Relaxed point defects in Cd2F4ClNH4 (Pmmn)

Each is one defect in a periodic cell, named by the atoms that it adds and removes. Nearby atoms may have rearranged, and its site needn't be the most stable one. Unless it was free, the lattice is the bulk crystal's, which may come from another functional.

One F vacancy (Cd16Cl8F31H32N8, charge +1), relaxed in r2SCAN:
95
Lattice="-7.2873 0 5.9167 7.2873 0 5.9167 0 12.8858 0" pbc="T T T"
F 0.911 5.743 0.763
H -0.149 3.311 0.926
Cl -0.925 9.653 1.216
N -0.973 3.263 1.536
Cd -0.913 6.989 1.492
Cd -1.123 12.149 1.618
H -0.993 2.383 2.093
H -0.981 4.082 2.182
F 0.909 11.979 2.616
F -2.741 7.463 2.805
F 0.911 7.503 2.823
F -0.95 1.037 2.999
F 2.768 1.036 2.999
F -2.898 11.778 2.994
F -0.913 5.389 3.111
F 2.736 5.389 3.111
H 0.91 8.875 3.723
H 0.91 10.576 3.673
H -2.712 8.735 3.78
H 4.533 8.735 3.78
H -2.801 10.43 3.9
H 4.62 10.43 3.9
N 0.91 9.749 4.295
Cd 0.908 0.626 4.384
Cd -2.744 5.842 4.433
Cd 4.567 5.841 4.435
Cd 0.911 5.866 4.437
N -2.742 9.541 4.44
N 4.562 9.542 4.441
Cd -2.762 0.628 4.463
Cd 4.579 0.629 4.464
Cl -2.744 3.203 4.703
Cl 0.91 3.203 4.657
Cl 4.565 3.201 4.703
H 0.103 9.773 4.928
H 1.717 9.774 4.928
H -3.536 9.438 5.081
H 5.356 9.439 5.081
H -1.927 9.54 5.065
H 3.748 9.538 5.066
H -5.572 9.648 5.054
F -0.879 12.207 5.053
F 2.696 12.206 5.053
F -4.55 7.148 5.163
F -0.924 7.125 5.151
F 2.746 7.125 5.151
F -4.803 12.62 5.411
F 6.62 12.62 5.413
F -2.651 0.573 6.709
F 4.47 0.572 6.708
F 0.909 0.668 6.667
H -1.705 3.321 6.731
H 3.526 3.314 6.731
F -2.733 5.721 6.679
F 0.911 5.735 6.682
F 4.557 5.72 6.68
H -0.098 3.238 6.76
H 1.919 3.239 6.759
H -5.317 3.314 6.843
H -3.708 3.295 6.795
H 5.529 3.306 6.795
Cl -4.541 9.653 7.133
Cl -0.893 9.665 7.074
Cl 2.714 9.664 7.073
N -0.914 3.253 7.381
N 2.735 3.251 7.38
Cd -4.553 6.989 7.409
Cd -0.902 7.012 7.395
Cd 2.727 7.011 7.395
Cd -0.855 12.237 7.352
Cd 2.673 12.238 7.353
N -4.494 3.263 7.453
Cd -4.346 12.147 7.534
H -0.967 2.378 7.944
H 2.784 2.377 7.944
H -4.481 2.383 8.012
H -0.888 4.079 8.015
H 2.712 4.078 8.013
H -4.48 4.082 8.098
F -2.724 7.464 8.722
F 0.912 7.514 8.741
F 0.909 11.833 8.783
F -0.961 1.062 8.915
F 2.779 1.063 8.915
F -2.571 11.779 8.911
F -0.887 5.384 9.018
F 2.711 5.383 9.018
H 0.911 8.833 9.709
H 0.91 10.534 9.757
Cd 0.91 0.772 10.135
N 0.91 9.667 10.336
Cd 0.911 5.889 10.351
Cl 0.91 3.21 10.754
H 0.105 9.647 10.97
F -0.915 7.148 11.081

One F vacancy (Cd16Cl8F31H32N8, charge -1), relaxed in r2SCAN:
95
Lattice="-7.2873 0 5.9167 7.2873 0 5.9167 0 12.8858 0" pbc="T T T"
H -0.196 3.382 0.786
F 0.913 5.787 0.805
Cl -0.908 9.618 1.244
Cd -0.721 12.432 1.262
N -0.991 3.353 1.439
Cd -0.898 7.087 1.487
H -0.978 2.483 2.013
H -0.975 4.181 2.073
F -2.522 11.958 2.618
F -2.776 7.5 2.863
F 0.91 7.517 2.905
F 0.91 11.879 2.882
F -0.804 1.154 2.982
F 2.622 1.155 2.983
F -0.897 5.434 3.082
F 2.72 5.435 3.079
H -2.111 10.377 3.582
H 3.933 10.375 3.584
H -2.878 8.913 3.802
H 0.911 8.856 3.825
H 0.911 10.56 3.809
N -2.601 9.793 4.274
N 4.421 9.79 4.277
Cd -2.622 0.61 4.361
Cd 4.444 0.613 4.36
Cd -2.749 5.849 4.425
Cd 4.569 5.848 4.43
Cd 0.911 5.863 4.448
N 0.911 9.714 4.421
Cd 0.911 0.639 4.461
Cl -2.686 3.255 4.605
Cl 4.506 3.254 4.604
H -3.377 10.394 4.618
H 5.197 10.393 4.621
Cl 0.912 3.242 4.848
F -4.592 7.073 5.12
H -5.563 9.544 5.113
H -2.017 9.593 5.096
H 3.838 9.588 5.097
H 0.103 9.724 5.054
H 1.718 9.725 5.054
F -4.027 11.864 5.078
F 5.845 11.865 5.083
F -0.935 7.131 5.166
F 2.753 7.13 5.165
F -0.863 12.252 5.181
F 2.685 12.252 5.182
F -2.633 0.901 6.645
F 4.449 0.903 6.644
H -5.271 3.382 6.7
H -3.655 3.378 6.742
H 5.475 3.385 6.741
F -2.78 5.778 6.689
F 0.91 5.793 6.679
F 4.599 5.775 6.69
F 0.91 0.662 6.771
H -0.235 3.113 6.809
H 2.057 3.112 6.808
H -1.752 2.566 7.128
H 3.574 2.562 7.13
Cl -0.921 9.671 7.133
Cl 2.741 9.674 7.134
Cl -4.559 9.614 7.161
Cd -4.743 12.43 7.182
N -4.478 3.352 7.355
Cd -0.922 7.02 7.411
Cd 2.744 7.019 7.406
Cd -4.569 7.092 7.405
Cd -0.939 12.306 7.478
Cd 2.758 12.306 7.479
N -0.923 2.992 7.565
N 2.745 2.99 7.565
H -4.494 2.483 7.931
H -1.099 3.902 8.039
H 2.923 3.901 8.037
H -4.492 4.181 7.987
H -0.607 2.303 8.276
H 2.425 2.303 8.276
F -2.943 11.957 8.538
F -2.691 7.499 8.779
F 0.911 7.452 8.756
F -0.929 5.327 8.936
F 2.748 5.325 8.939
F 0.91 11.755 8.859
F -0.812 0.913 9.218
F 2.634 0.914 9.219
H -2.588 8.911 9.721
H 0.91 8.71 9.793
H 0.91 10.406 9.796
Cd 0.91 5.778 10.334
N 0.91 9.555 10.4
Cl 0.91 3.246 10.677
Cd 0.91 0.303 10.75
F -0.875 7.074 11.033
H 0.095 9.545 11.03

One F vacancy (Cd16Cl8F31H32N8, atomic moments summing to 0.5 μB), loosely relaxed in r2SCAN:
95
Lattice="-7.2873 0 5.9167 7.2873 0 5.9167 0 12.8858 0" pbc="T T T"
F 0.91 5.748 0.771
H -0.151 3.288 0.921
Cl -0.927 9.605 1.223
N -0.975 3.253 1.531
Cd -0.911 7.016 1.498
Cd -1.109 12.172 1.598
H -0.992 2.378 2.101
H -0.982 4.082 2.166
F 0.91 11.949 2.636
F -2.744 7.464 2.831
F 0.91 7.498 2.85
F -0.948 1.061 3.038
F 2.765 1.061 3.038
F -2.903 11.761 2.966
F -0.914 5.385 3.085
F 2.737 5.385 3.085
H 0.911 8.874 3.741
H 0.91 10.575 3.67
H -2.708 8.739 3.795
H 4.53 8.739 3.796
H -2.808 10.435 3.903
H 4.627 10.435 3.903
N 0.91 9.754 4.303
Cd 0.908 0.601 4.392
Cd -2.743 5.839 4.427
Cd 4.566 5.836 4.427
Cd 0.912 5.861 4.431
Cd -2.768 0.599 4.471
Cd 4.585 0.601 4.471
N -2.744 9.55 4.45
N 4.565 9.551 4.451
Cl -2.749 3.235 4.694
Cl 0.91 3.24 4.661
Cl 4.569 3.239 4.694
H 0.104 9.79 4.936
H 1.717 9.791 4.936
F -0.925 7.109 5.145
F 2.748 7.108 5.144
H -3.538 9.448 5.092
H 5.358 9.449 5.093
H -1.93 9.562 5.077
H 3.751 9.56 5.077
H -5.573 9.676 5.065
F -0.887 12.154 5.063
F 2.704 12.153 5.064
F -4.548 7.127 5.151
F -4.772 12.528 5.361
F 6.589 12.527 5.362
F -2.651 0.664 6.713
F 0.91 0.717 6.667
F 4.471 0.663 6.714
H -0.099 3.223 6.746
H 1.92 3.225 6.746
H -1.705 3.314 6.718
H 3.526 3.308 6.717
F -2.73 5.738 6.691
F 4.554 5.737 6.691
F 0.911 5.755 6.693
H -5.316 3.291 6.838
H -3.707 3.274 6.79
H 5.527 3.281 6.79
Cl -4.54 9.606 7.139
Cl -0.891 9.624 7.079
Cl 2.712 9.626 7.078
Cd -0.868 12.259 7.346
Cd 2.686 12.26 7.348
N -0.914 3.25 7.368
N 2.735 3.249 7.368
N -4.492 3.252 7.448
Cd -4.556 7.015 7.415
Cd -0.9 7.036 7.404
Cd 2.724 7.035 7.404
Cd -4.36 12.172 7.513
H -0.969 2.378 7.939
H 2.787 2.377 7.94
H -4.479 2.378 8.019
H -0.885 4.081 7.995
H 2.708 4.081 7.994
H -4.481 4.082 8.082
F -2.72 7.465 8.748
F 0.911 7.52 8.77
F 0.909 11.818 8.75
F -0.956 1.085 8.924
F 2.775 1.086 8.925
F -2.566 11.762 8.883
F -0.882 5.38 8.993
F 2.704 5.379 8.994
H 0.911 8.84 9.73
H 0.91 10.544 9.754
Cd 0.911 0.721 10.17
Cd 0.91 5.881 10.345
N 0.91 9.684 10.345
Cl 0.911 3.25 10.749
H 0.106 9.675 10.981
F -0.917 7.127 11.069
